Relaxed structures from a DFT study of these cases:
- tricarbonyl(trimethylenemethane)ruthenium adsorbed on a full inhibitor layer of butanethiol (bound by BuSH + OH* → C4H9S* + H2O; 3.0 per nm²) on hydroxylated monoclinic ZrO2(-111), with 4.5 bridging OH per nm²
- the reaction O-H* + Ru(tmm)(CO)3 → O-Ru(CO)3(tmm·H)* (Ru(tmm)(CO)3 = tricarbonyl(trimethylenemethane)ruthenium) at a full inhibitor layer of butanethiol (bound by BuSH + OH* → C4H9S* + H2O; 3.0 per nm²) on hydroxylated monoclinic ZrO2(-111), with 4.5 bridging OH per nm²
- the reaction [C4H9S]* + Ru(tmm)(CO)3 → [C4H9S]Ru(tmm)(CO)2* + CO (Ru(tmm)(CO)3 = tricarbonyl(trimethylenemethane)ruthenium) at a full inhibitor layer of butanethiol (bound by BuSH + OH* → C4H9S* + H2O; 3.0 per nm²) on hydroxylated monoclinic ZrO2(-111), with 4.5 bridging OH per nm²
- the reaction Ru(tmm)(CO)3 → Ru(tmm)(CO)2* + CO (Ru(tmm)(CO)3 = tricarbonyl(trimethylenemethane)ruthenium) at a full inhibitor layer of butanethiol (bound by BuSH + OH* → C4H9S* + H2O; 3.0 per nm²) on hydroxylated monoclinic ZrO2(-111), with 4.5 bridging OH per nm²
- tricarbonyl(trimethylenemethane)ruthenium adsorbed on a full inhibitor layer of butanethiol (bound by BuSH + OH* → C4H9S* + H2O; 3.0 per nm²), less one molecule per cell, on hydroxylated monoclinic ZrO2(-111), with 4.5 bridging OH per nm²
- the reaction [C4H9S]* + Ru(tmm)(CO)3 → [C4H9S]Ru(tmm)(CO)2* + CO (Ru(tmm)(CO)3 = tricarbonyl(trimethylenemethane)ruthenium) at a full inhibitor layer of butanethiol (bound by BuSH + OH* → C4H9S* + H2O; 3.0 per nm²), less one molecule per cell, on hydroxylated monoclinic ZrO2(-111), with 4.5 bridging OH per nm²
- the reaction O-H* + Ru(tmm)(CO)3 → O-Ru(CO)3(tmm·H)* (Ru(tmm)(CO)3 = tricarbonyl(trimethylenemethane)ruthenium) at a full inhibitor layer of butanethiol (bound by BuSH + OH* → C4H9S* + H2O; 3.0 per nm²), less one molecule per cell, on hydroxylated monoclinic ZrO2(-111), with 4.5 bridging OH per nm²
- the reaction Ru(tmm)(CO)3 → Ru(tmm)(CO)2* + CO (Ru(tmm)(CO)3 = tricarbonyl(trimethylenemethane)ruthenium) at a full inhibitor layer of butanethiol (bound by BuSH + OH* → C4H9S* + H2O; 3.0 per nm²), less one molecule per cell, on hydroxylated monoclinic ZrO2(-111), with 4.5 bridging OH per nm²

They can include metastable forms and reference structures, such as a clean host or a free molecule. Learned potentials proposed many of the starting structures, and made any amorphous part.

A slab (C16H44O74S4Zr36), relaxed in r2SCAN+rVV10 with the first 45 atoms held:
174
Lattice="11.9703 0 0 -4.9808 11.1149 0 0 0 30" pbc="T T F"
H 0.136 2.003 6.001
H 6.455 5.707 6.001
H 0.808 9.414 6
H 7.439 2.711 6.131
H 1.79 6.416 6.131
H -3.862 10.115 6.135
O -0.314 2.757 6.399
O 6.005 6.461 6.4
O 0.357 10.167 6.4
O 7.946 3.331 6.665
O 2.297 7.037 6.664
O -3.355 10.739 6.665
O 10.665 0.424 7.316
O 5.014 4.129 7.315
O -0.636 7.834 7.316
O 4.149 0.677 7.63
O 8.146 0.699 7.563
Zr 9.684 2.355 7.648
O -1.501 4.382 7.631
O 2.496 4.404 7.561
Zr 4.033 6.059 7.648
O -3.155 8.109 7.562
O 4.819 8.087 7.63
Zr -1.617 9.764 7.648
Zr 3.741 2.632 8.046
Zr -1.91 6.337 8.046
Zr 4.411 10.042 8.046
Zr 6.226 0.108 8.101
Zr 0.575 3.813 8.1
Zr 6.894 7.518 8.101
O 1.751 2.014 8.175
O 8.07 5.719 8.178
O 2.42 9.424 8.178
Zr 0.501 0.4 8.405
Zr 6.821 4.106 8.405
Zr 1.17 7.811 8.405
O 5.89 2.14 8.743
O 0.24 5.845 8.743
O 6.559 9.55 8.743
O -0.659 2.231 9.026
O 5.661 5.936 9.027
O 0.01 9.641 9.027
O 8.57 3.07 9.241
O 2.919 6.775 9.241
O -2.731 10.48 9.241
O 3.796 3 9.987
O -1.851 6.714 9.987
O 4.464 10.424 9.984
O 6.679 0.188 10.319
O 1.032 3.904 10.314
O 7.351 7.596 10.312
O 0.237 0.313 10.542
O 6.564 4.016 10.544
O 0.911 7.725 10.545
Zr 5.562 2.028 10.842
Zr -0.09 5.737 10.845
Zr 6.225 9.437 10.841
O -1.406 4.169 11.022
O 4.916 7.87 11.026
O 4.252 0.46 11.057
Zr -0.279 2.337 11.167
Zr 6.045 6.036 11.17
Zr 0.389 9.743 11.189
Zr 8.622 3.551 11.267
Zr 2.972 7.257 11.262
Zr -2.687 10.966 11.263
O 9.742 1.724 11.432
O 4.09 5.435 11.41
O -1.56 9.14 11.425
Zr 8.421 0.15 11.58
Zr 2.773 3.864 11.576
Zr -2.877 7.561 11.578
O 1.78 1.873 11.869
O 8.116 5.561 11.883
O 2.455 9.271 11.884
O 7.3 1.994 12.107
O 1.654 5.707 12.108
O -4 9.4 12.084
O 4.558 2.911 12.43
O -1.096 6.611 12.439
O 5.188 10.286 12.427
O -0.212 2.859 13.177
O 6.129 6.519 13.176
O 0.475 10.203 13.236
O -2.36 11.077 13.428
O 8.964 3.657 13.455
O 3.32 7.37 13.451
O 8.089 0.031 13.687
O 2.425 3.746 13.659
O -3.217 7.451 13.666
Zr 1.498 1.789 14.028
Zr 7.849 5.482 14.046
Zr 2.222 9.158 14.046
O 0.231 0.18 14.179
Zr 7.758 2.053 14.318
Zr 2.103 5.752 14.314
O 0.951 7.57 14.347
Zr -3.571 9.477 14.286
Zr 4.591 3.271 14.366
O 6.6 3.866 14.395
Zr -1.064 6.997 14.378
Zr 5.249 10.689 14.365
O 4.182 5.243 14.665
O 6.473 8.908 14.747
O -1.499 8.964 14.735
O 5.81 1.458 14.773
O 9.818 1.543 14.775
Zr -1.292 3.604 14.773
O 0.169 5.185 14.773
Zr 5.036 7.305 14.768
Zr -0.683 11.032 14.752
O 3.31 1.787 15.083
O -2.319 5.491 15.117
O 3.994 9.181 15.143
O 0.394 2.593 15.726
O 6.755 6.38 15.722
S 0.918 9.804 16.382
H 0.304 1.981 16.465
H 6.574 5.788 16.458
S -2.886 10.622 16.613
S 8.75 2.874 16.669
S 3.342 6.432 16.697
H -3.284 8.217 16.834
H 6.73 0.869 17.016
H 6.736 4.069 17.092
H -1.614 8.692 17.209
H 2.949 10.715 17.264
C -2.66 8.959 17.359
C 1.895 10.973 17.397
H 8.161 5.044 17.535
C 7.71 4.049 17.596
H 2.856 8.592 17.592
C 2.746 7.582 17.978
H 1.681 7.394 18.118
H -1.2 6.722 18.283
H -0.622 11.033 18.477
H 5.54 7.417 18.564
C -3.023 8.94 18.833
H 4.885 9.023 18.824
H 5.11 1.442 18.886
C 1.489 10.892 18.862
C 7.496 3.633 19.043
H 8.399 6.865 18.97
H -4.055 9.282 18.956
C 5.098 0.375 19.143
H 7.196 2.581 19.071
H 5.506 4.443 19.131
C 4.921 8.011 19.248
H 1.507 9.847 19.19
C -1.447 6.977 19.316
C 3.507 7.443 19.289
C -2.856 7.548 19.444
H -2.389 9.658 19.365
H 7.23 0.301 19.456
H 8.443 3.699 19.591
H 3.535 6.392 19.602
C 6.428 4.482 19.725
H 6.743 5.531 19.727
H -0.699 7.698 19.662
H -1.336 6.067 19.908
H 2.942 7.981 20.061
H -3.135 7.594 20.501
C 4.67 0.193 20.592
C 5.553 8.058 20.632
H 6.571 8.446 20.604
H 3.7 0.654 20.785
H -0.389 10.246 20.842
C 6.141 4.027 21.148
H 5.588 7.064 21.083
H 5.796 2.991 21.16
H 5.396 0.636 21.279
H 4.971 8.699 21.299
H 5.368 4.638 21.618
H 7.038 4.086 21.769

A slab (C23H50O77RuS4Zr36), relaxed in r2SCAN+rVV10 with the first 45 atoms held:
191
Lattice="11.9703 0 0 -4.9808 11.1149 0 0 0 32.5" pbc="T T F"
H 0.136 2.003 6.001
H 6.455 5.707 6.001
H 0.808 9.414 6
H 7.439 2.711 6.131
H 1.79 6.416 6.131
H -3.862 10.115 6.135
O -0.314 2.757 6.399
O 6.005 6.461 6.4
O 0.357 10.167 6.4
O 7.946 3.331 6.665
O 2.297 7.037 6.664
O -3.355 10.739 6.665
O 10.665 0.424 7.316
O 5.014 4.129 7.315
O -0.636 7.834 7.316
O 4.149 0.677 7.63
O 8.146 0.699 7.563
Zr 9.684 2.355 7.648
O -1.501 4.382 7.631
O 2.496 4.404 7.561
Zr 4.033 6.059 7.648
O -3.155 8.109 7.562
O 4.819 8.087 7.63
Zr -1.617 9.764 7.648
Zr 3.741 2.632 8.046
Zr -1.91 6.337 8.046
Zr 4.411 10.042 8.046
Zr 6.226 0.108 8.101
Zr 0.575 3.813 8.1
Zr 6.894 7.518 8.101
O 1.751 2.014 8.175
O 8.07 5.719 8.178
O 2.42 9.424 8.178
Zr 0.501 0.4 8.405
Zr 6.821 4.106 8.405
Zr 1.17 7.811 8.405
O 5.89 2.14 8.743
O 0.24 5.845 8.743
O 6.559 9.55 8.743
O -0.659 2.231 9.026
O 5.661 5.936 9.027
O 0.01 9.641 9.027
O 8.57 3.07 9.241
O 2.919 6.775 9.241
O -2.731 10.48 9.241
O 3.798 2.997 9.985
O -1.852 6.71 9.986
O 4.462 10.425 9.989
O 6.682 0.189 10.323
O 1.03 3.897 10.314
O 7.35 7.604 10.315
O 0.237 0.312 10.545
O 6.564 4.013 10.545
O 0.911 7.728 10.543
Zr 5.57 2.024 10.84
Zr -0.093 5.735 10.843
Zr 6.213 9.45 10.859
O -1.403 4.169 11.038
O 4.912 7.873 11.022
O 4.256 0.457 11.055
Zr -0.282 2.337 11.185
Zr 6.046 6.038 11.159
Zr 0.392 9.746 11.186
Zr 8.624 3.549 11.27
Zr 2.971 7.26 11.254
Zr -2.681 10.961 11.254
O 9.74 1.728 11.43
O 4.09 5.433 11.399
O -1.56 9.139 11.42
Zr 8.435 0.145 11.601
Zr 2.777 3.861 11.568
Zr -2.879 7.563 11.572
O 1.789 1.862 11.861
O 8.121 5.562 11.875
O 2.446 9.279 11.887
O 7.303 1.991 12.111
O 1.653 5.7 12.088
O -3.997 9.407 12.098
O 4.548 2.896 12.422
O -1.086 6.631 12.435
O 5.19 10.297 12.451
O -0.219 2.817 13.205
O 6.146 6.539 13.154
O 0.451 10.184 13.251
O 3.294 7.358 13.423
O -2.348 11.06 13.43
O 8.965 3.67 13.465
O 8.092 0.032 13.715
O 2.414 3.726 13.661
O -3.203 7.463 13.656
Zr 1.511 1.749 13.996
Zr 7.843 5.484 14.034
Zr 2.213 9.143 14.044
O 0.212 0.182 14.208
Zr 7.748 2.066 14.319
Zr 2.101 5.746 14.274
Zr -3.585 9.484 14.269
Zr 4.583 3.262 14.353
O 6.584 3.871 14.357
Zr -1.071 7.014 14.376
O 0.94 7.57 14.373
Zr 5.224 10.69 14.441
O 4.2 5.248 14.553
O 5.798 1.454 14.748
O 0.17 5.178 14.737
Zr 5.03 7.287 14.734
O 6.47 8.891 14.694
O 9.807 1.583 14.807
Zr -1.31 3.601 14.829
O -1.542 8.974 14.839
Zr -0.658 11.017 14.784
O 3.306 1.775 15.092
O -2.326 5.52 15.102
O 3.979 9.117 15.098
O 6.745 6.372 15.706
O 0.475 2.547 15.771
H 1.027 3.215 16.209
H 7.854 0.257 16.375
H 6.571 5.779 16.444
S 1.03 9.847 16.422
H -3.772 8.504 16.492
S 3.308 6.241 16.633
S 8.609 2.918 16.678
S -2.802 10.778 16.666
O 5.492 10.627 16.847
C 7.093 0.037 17.127
H 6.573 4.088 17.149
C -1.02 4.554 17.113
H 6.484 0.933 17.249
H -1.366 8.168 17.276
C -3.305 9.11 17.288
C 11.311 0.154 17.361
H 2.749 3.41 17.596
C 7.546 4.03 17.656
H 7.995 5.03 17.679
H 2.428 8.177 17.743
Ru 0.595 1.43 17.812
O -1.041 5.22 18.026
C -2.222 8.276 17.952
H -4.121 9.306 17.988
C 2.66 7.163 18.06
H -2.646 7.275 18.104
H 4.982 8.506 18.195
C 2.079 2.965 18.337
H 1.722 6.683 18.346
H 5.575 6.868 18.333
H 3.431 9.915 18.302
C 2.825 10.815 18.427
H 4.701 2.112 18.532
H 8.516 0.522 18.591
C -0.596 2.307 18.879
H 1.612 3.743 18.946
C 5.046 7.654 18.882
H 6.965 2.479 19.019
C 3.973 1.496 19.051
C 2.68 1.859 19.11
C 7.339 3.506 19.069
H -1.288 9.811 19.101
C 3.642 7.156 19.227
H 5.416 4.442 19.299
H 0.123 7.734 19.339
C -1.739 8.832 19.282
H 4.316 0.578 19.505
H 1.263 9.833 19.54
C 1.584 1.008 19.642
H 8.301 3.459 19.586
H 3.712 6.148 19.649
C 1.93 10.695 19.648
H 6.269 0.461 19.698
O 10.668 2.746 19.679
H -3.142 11.081 19.817
C 6.359 4.367 19.855
H 6.758 5.385 19.928
H 6.895 8.241 19.873
H -2.602 8.996 19.937
H 3.213 7.789 20.013
C -0.744 7.916 19.977
C 5.848 8.046 20.116
H -1.191 6.948 20.213
H 1.055 1.427 20.498
H 5.444 8.949 20.579
H 5.826 7.253 20.868
H -0.385 8.357 20.909
C 2.722 10.602 20.945
H 3.374 9.726 20.957
H 8.336 0.369 21.073
H 5.632 2.82 21.178
C 6.086 3.812 21.245
H 7.011 3.726 21.821
H 5.4 4.451 21.803
H 2.062 10.535 21.811

A slab (C22H50O76RuS4Zr36), relaxed in r2SCAN+rVV10 with the first 45 atoms held:
189
Lattice="11.9703 0 0 -4.9808 11.1149 0 0 0 32.5" pbc="T T F"
H 0.136 2.003 6.001
H 6.455 5.707 6.001
H 0.808 9.414 6
H 7.439 2.711 6.131
H 1.79 6.416 6.131
H -3.862 10.115 6.135
O -0.314 2.757 6.399
O 6.005 6.461 6.4
O 0.357 10.167 6.4
O 7.946 3.331 6.665
O 2.297 7.037 6.664
O -3.355 10.739 6.665
O 10.665 0.424 7.316
O 5.014 4.129 7.315
O -0.636 7.834 7.316
O 4.149 0.677 7.63
O 8.146 0.699 7.563
Zr 9.684 2.355 7.648
O -1.501 4.382 7.631
O 2.496 4.404 7.561
Zr 4.033 6.059 7.648
O -3.155 8.109 7.562
O 4.819 8.087 7.63
Zr -1.617 9.764 7.648
Zr 3.741 2.632 8.046
Zr -1.91 6.337 8.046
Zr 4.411 10.042 8.046
Zr 6.226 0.108 8.101
Zr 0.575 3.813 8.1
Zr 6.894 7.518 8.101
O 1.751 2.014 8.175
O 8.07 5.719 8.178
O 2.42 9.424 8.178
Zr 0.501 0.4 8.405
Zr 6.821 4.106 8.405
Zr 1.17 7.811 8.405
O 5.89 2.14 8.743
O 0.24 5.845 8.743
O 6.559 9.55 8.743
O -0.659 2.231 9.026
O 5.661 5.936 9.027
O 0.01 9.641 9.027
O 8.57 3.07 9.241
O 2.919 6.775 9.241
O -2.731 10.48 9.241
O 3.797 2.996 9.986
O -1.85 6.715 9.989
O 4.462 10.424 9.99
O 6.683 0.19 10.324
O 1.032 3.898 10.313
O 7.35 7.606 10.318
O 0.24 0.311 10.544
O 6.564 4.014 10.545
O 0.911 7.726 10.544
Zr 5.57 2.024 10.841
Zr -0.095 5.736 10.847
Zr 6.212 9.448 10.862
O -1.405 4.171 11.025
O 4.91 7.873 11.025
O 4.256 0.457 11.058
Zr -0.279 2.333 11.167
Zr 6.046 6.041 11.161
Zr 0.395 9.745 11.184
Zr 8.622 3.551 11.263
Zr 2.969 7.257 11.257
Zr -2.68 10.958 11.257
O 9.741 1.729 11.421
O 4.088 5.433 11.398
O -1.558 9.136 11.422
Zr 8.439 0.146 11.604
Zr 2.776 3.862 11.572
Zr -2.877 7.562 11.579
O 1.792 1.86 11.865
O 8.118 5.568 11.874
O 2.448 9.278 11.885
O 7.306 1.99 12.113
O 1.649 5.699 12.096
O -3.998 9.406 12.105
O 4.553 2.904 12.424
O -1.087 6.617 12.455
O 5.193 10.298 12.453
O -0.211 2.836 13.172
O 6.145 6.539 13.159
O 0.449 10.182 13.246
O 8.96 3.677 13.438
O 3.293 7.357 13.427
O -2.351 11.055 13.432
O 8.086 0.025 13.719
O 2.411 3.733 13.663
O -3.201 7.466 13.667
Zr 1.511 1.757 14
Zr 7.846 5.489 14.036
Zr 2.216 9.142 14.042
O 0.218 0.193 14.224
Zr 7.755 2.064 14.321
Zr 2.099 5.747 14.289
Zr -3.584 9.489 14.281
Zr 4.591 3.267 14.355
O 6.596 3.87 14.374
Zr -1.074 7.012 14.401
O 0.936 7.566 14.37
Zr 5.227 10.69 14.447
O 4.2 5.25 14.555
O 5.804 1.455 14.747
O 9.823 1.588 14.732
Zr -1.316 3.614 14.75
Zr 5.029 7.288 14.744
O 6.472 8.899 14.707
O 0.167 5.176 14.814
Zr -0.657 11.019 14.773
O -1.55 8.978 14.857
O 3.314 1.774 15.072
O -2.321 5.501 15.099
O 3.981 9.116 15.106
O 0.476 2.631 15.749
O 6.753 6.379 15.705
H 1.006 3.348 16.127
H 7.88 0.257 16.394
S 1.034 9.858 16.396
H 6.615 5.812 16.471
H -3.78 8.542 16.525
S 8.758 2.931 16.638
S 3.323 6.252 16.64
S -2.793 10.802 16.708
O 5.45 10.757 16.846
C 7.081 0.054 17.111
H 6.474 0.956 17.2
H 6.763 4.138 17.157
H -1.356 8.218 17.292
C -3.303 9.137 17.325
C 11.258 0.309 17.354
H 3.213 2.75 17.58
C 7.752 4.083 17.63
H 8.219 5.073 17.603
H 2.473 8.229 17.69
Ru 0.672 1.462 17.776
C 2.683 7.22 18.038
C -2.215 8.294 17.969
H -4.113 9.334 18.031
H -2.623 7.281 18.089
H 4.978 8.608 18.191
C 2.392 2.682 18.301
H 1.735 6.765 18.329
H 5.605 6.981 18.335
H 3.429 10.001 18.345
C 2.724 10.828 18.452
C -0.331 2.738 18.632
H 8.309 0.586 18.732
H 2.138 3.686 18.653
C 5.052 7.756 18.877
H 7.129 2.609 19.065
C 7.581 3.608 19.066
O -0.909 3.54 19.225
C 3.655 7.236 19.213
H -1.261 9.784 19.185
H 0.075 7.626 19.336
C -1.737 8.807 19.319
H 5.849 0.11 19.445
C 2.671 1.722 19.425
H 5.721 4.637 19.401
H 1.287 9.535 19.385
H 8.564 3.507 19.535
C 1.708 10.532 19.544
H 3.734 6.233 19.646
C 1.417 0.946 19.676
H 4.734 2.065 19.67
H 7.148 5.567 19.83
H -3.41 10.994 19.837
C 6.71 4.563 19.873
H 6.859 8.433 19.894
C 3.868 1.481 19.966
C -0.78 7.829 19.984
H 3.212 7.873 19.989
H -2.603 8.967 19.971
C 5.826 8.162 20.124
H -1.27 6.874 20.19
H 0.801 1.347 20.484
H 5.36 9.022 20.61
H 4.009 0.718 20.724
H 5.853 7.346 20.851
H -0.395 8.221 20.928
C 2.297 10.637 20.943
H 7.645 0.534 21.136
H 3.14 9.953 21.075
C 6.558 4.129 21.324
H 6.101 3.139 21.391
H 1.555 10.4 21.708
H 7.53 4.085 21.821
H 5.925 4.82 21.884

A slab (C23H50O77RuS4Zr36), relaxed in r2SCAN+rVV10 with the first 45 atoms held:
191
Lattice="11.9703 0 0 -4.9808 11.1149 0 0 0 32.5" pbc="T T F"
H 0.136 2.003 6.001
H 6.455 5.707 6.001
H 0.808 9.414 6
H 7.439 2.711 6.131
H 1.79 6.416 6.131
H -3.862 10.115 6.135
O -0.314 2.757 6.399
O 6.005 6.461 6.4
O 0.357 10.167 6.4
O 7.946 3.331 6.665
O 2.297 7.037 6.664
O -3.355 10.739 6.665
O 10.665 0.424 7.316
O 5.014 4.129 7.315
O -0.636 7.834 7.316
O 4.149 0.677 7.63
O 8.146 0.699 7.563
Zr 9.684 2.355 7.648
O -1.501 4.382 7.631
O 2.496 4.404 7.561
Zr 4.033 6.059 7.648
O -3.155 8.109 7.562
O 4.819 8.087 7.63
Zr -1.617 9.764 7.648
Zr 3.741 2.632 8.046
Zr -1.91 6.337 8.046
Zr 4.411 10.042 8.046
Zr 6.226 0.108 8.101
Zr 0.575 3.813 8.1
Zr 6.894 7.518 8.101
O 1.751 2.014 8.175
O 8.07 5.719 8.178
O 2.42 9.424 8.178
Zr 0.501 0.4 8.405
Zr 6.821 4.106 8.405
Zr 1.17 7.811 8.405
O 5.89 2.14 8.743
O 0.24 5.845 8.743
O 6.559 9.55 8.743
O -0.659 2.231 9.026
O 5.661 5.936 9.027
O 0.01 9.641 9.027
O 8.57 3.07 9.241
O 2.919 6.775 9.241
O -2.731 10.48 9.241
O 3.792 2.998 9.984
O -1.849 6.709 9.981
O 4.466 10.429 9.994
O 6.683 0.184 10.318
O 1.031 3.895 10.316
O 7.348 7.602 10.313
O 0.239 0.322 10.543
O 6.558 4.01 10.544
O 0.917 7.728 10.545
Zr 5.567 2.02 10.837
Zr -0.087 5.734 10.837
Zr 6.214 9.453 10.863
O -1.402 4.165 11.039
O 4.914 7.877 11.024
O 4.251 0.458 11.052
Zr -0.284 2.34 11.186
Zr 6.046 6.037 11.16
Zr 0.396 9.746 11.186
Zr 8.619 3.545 11.268
Zr 2.976 7.261 11.255
Zr -2.685 10.965 11.255
O 9.743 1.728 11.435
O 4.091 5.432 11.407
O -1.558 9.142 11.416
Zr 8.438 0.146 11.602
Zr 2.776 3.859 11.57
Zr -2.878 7.567 11.563
O 1.771 1.869 11.89
O 8.116 5.558 11.864
O 2.468 9.279 11.884
O 7.298 1.977 12.096
O 1.659 5.702 12.095
O -3.998 9.414 12.076
O 4.53 2.884 12.419
O -1.09 6.613 12.413
O 5.216 10.324 12.478
O -0.229 2.824 13.233
O 6.13 6.534 13.158
O 0.49 10.213 13.228
O 3.337 7.377 13.434
O -2.371 11.066 13.431
O 8.951 3.642 13.454
O -3.222 7.447 13.635
O 8.112 0.045 13.724
O 2.419 3.74 13.672
Zr 1.498 1.767 14.029
Zr 7.832 5.475 14.014
Zr 2.233 9.16 14.04
O 0.241 0.201 14.312
Zr 7.72 2.06 14.315
Zr 4.57 3.263 14.349
O 6.557 3.868 14.273
Zr 2.121 5.762 14.279
Zr -1.04 6.99 14.345
O 0.967 7.567 14.297
Zr -3.57 9.451 14.271
Zr 5.248 10.706 14.471
O 4.195 5.247 14.63
O -1.466 8.932 14.666
O 6.467 8.899 14.688
O 5.779 1.462 14.765
Zr -1.339 3.593 14.829
O 0.201 5.183 14.797
Zr 5.044 7.305 14.751
Zr -0.683 11.01 14.752
O 9.795 1.603 14.892
O -2.327 5.497 15.043
O 3.286 1.769 15.1
O 3.993 9.158 15.149
O 6.783 6.399 15.684
O 0.473 2.688 15.863
H 0.952 3.511 16.036
S 0.937 9.768 16.365
H 6.702 5.912 16.51
S -2.765 10.435 16.586
S 8.359 2.909 16.691
S 3.292 6.35 16.671
H 6.343 4.209 16.836
H -2.989 8.013 16.872
H 6.646 0.835 17.035
O 5.858 10.786 16.98
C -1.305 4.587 17.117
H 2.994 10.794 17.052
C 1.95 10.945 17.338
C -2.505 8.827 17.43
C 11.459 0.52 17.488
H 2.959 2.674 17.504
C 7.149 3.973 17.541
H -1.429 8.632 17.452
H 2.633 8.434 17.61
H 7.665 4.901 17.823
O -1.509 5.363 17.922
C 2.595 7.412 17.976
Ru 0.192 2.131 18.146
H 1.542 7.146 18.092
C 2.503 2.087 18.295
H 1.646 4.616 18.309
H 2.86 1.077 18.42
H 6.032 2.415 18.504
H 5.377 7.423 18.583
H 4.737 4.511 18.746
H 7.783 9.087 18.725
C 6.542 3.34 18.785
C -3.112 8.905 18.828
H 4.61 8.976 18.839
C 1.787 10.786 18.843
H 4.903 0.731 18.945
H -0.248 10.107 18.925
C 10.539 2.524 18.962
C 1.171 3.961 19.035
H 8.79 6.77 19.112
H 2.195 9.827 19.174
H 7.392 0.446 19.307
C 1.805 2.723 19.341
C 3.345 7.304 19.296
H -0.726 7.493 19.294
C 4.715 7.971 19.265
H -2.699 9.781 19.344
C 0.356 10.921 19.339
H 7.334 3.068 19.485
C 5.545 4.283 19.451
H 3.436 6.257 19.602
O 9.704 2.745 19.729
H 6.043 5.237 19.663
C -2.869 7.656 19.674
H 0.555 4.445 19.784
C 0.987 1.816 20.117
C -1.424 7.506 20.134
H 2.734 7.794 20.066
H 1.354 0.807 20.272
H 4.464 2.757 20.543
H 8.453 7.698 20.554
C 5.344 8.065 20.648
H 6.308 8.576 20.618
C 4.968 3.707 20.735
H -1.282 6.577 20.691
H -1.143 8.336 20.786
H 0.383 2.218 20.922
C 0.267 10.92 20.857
H 5.502 7.074 21.081
H 4.236 4.383 21.183
H -0.766 11.014 21.2
H 5.815 0.636 21.283
H 4.696 8.621 21.329
H 0.674 9.995 21.273
H 5.755 3.527 21.472
